Relaxed crystal structures

La3ZnO6 (Cmc21), relaxed in r2SCAN:
{"group": "Cmc2_1", "cell": {"a": 9.515, "b": 11.753, "c": 5.7}, "sites": [["La", "4a", 0, 0.106, 0], ["La", "8b", 0.1978, 0.389, 0.0403], ["Zn", "4a", 0, 0.3054, 0.5737], ["O", "4a", 0, 0.2892, 0.2422], ["O", "4a", 0, 0.4629, 0.7069], ["O", "8b", 0.1551, 0.2393, 0.7533], ["O", "8b", 0.1574, 0.0118, 0.2729]]}

ZnNi2O4 (I41/a), relaxed in PBEsol:
{"group": "I4_1/a", "origin": 2, "cell": {"a": 5.81, "c": 8.032}, "sites": [["Zn", "4a", 0, 0.25, 0.125], ["Ni", "8d", 0, 0, 0.5], ["O", "16f", 0.0145, 0.0262, 0.7362]]}

ZnNi2O3(O2) (C2/m), relaxed in r2SCAN:
{"group": "C2/m", "cell": {"a": 12.643, "b": 2.989, "c": 10.974, "beta": 125.07}, "sites": [["Zn", "4i", 0.0285, 0, 0.1734], ["Ni", "4i", 0.2478, 0, 0.6096], ["Ni", "4i", 0.2617, 0, 0.8932], ["O", "4i", 0.1488, 0.5, 0.6202], ["O", "4i", 0.1552, 0.5, 0.7482], ["O", "4i", 0.1507, 0, -0.0355], ["O", "4i", 0.1549, 0, 0.397], ["O", "4i", 0.3653, 0, 0.8185]]}

ZnCo2O3(O2) (C2/m), relaxed in r2SCAN:
{"group": "C2/m", "cell": {"a": 12.461, "b": 2.886, "c": 10.751, "beta": 123.94}, "sites": [["Zn", "4i", 0.0262, 0, 0.1772], ["Co", "4i", 0.2471, 0, 0.6118], ["Co", "4i", 0.2594, 0, 0.8912], ["O", "4i", 0.1517, 0.5, 0.6199], ["O", "4i", 0.161, 0.5, 0.7621], ["O", "4i", 0.154, 0, 0.9692], ["O", "4i", 0.157, 0, 0.3989], ["O", "4i", 0.3665, 0, 0.8211]]}

ZnCo2O3(O2) (C2/m), relaxed in PBEsol:
{"group": "C2/m", "cell": {"a": 10.898, "b": 2.815, "c": 11.119, "beta": 118.32}, "sites": [["Zn", "4i", 0.0222, 0, 0.1952], ["Co", "4i", 0.2251, 0, 0.5992], ["Co", "4i", 0.2458, 0, 0.8882], ["O", "4i", 0.1238, 0.5, 0.5997], ["O", "4i", 0.1342, 0.5, 0.7891], ["O", "4i", 0.149, 0, 0.9936], ["O", "4i", 0.1602, 0, 0.4077], ["O", "4i", 0.3442, 0, 0.7899]]}

ZnCo2O3(O2) (C2/m), no spin, relaxed in r2SCAN:
{"group": "C2/m", "cell": {"a": 12.459, "b": 2.886, "c": 10.751, "beta": 123.93}, "sites": [["Zn", "4i", 0.0262, 0, 0.1772], ["Co", "4i", 0.2471, 0, 0.6118], ["Co", "4i", 0.2594, 0, 0.8913], ["O", "4i", 0.1517, 0.5, 0.62], ["O", "4i", 0.1611, 0.5, 0.7622], ["O", "4i", 0.154, 0, 0.9692], ["O", "4i", 0.157, 0, 0.3989], ["O", "4i", 0.3664, 0, 0.8211]]}
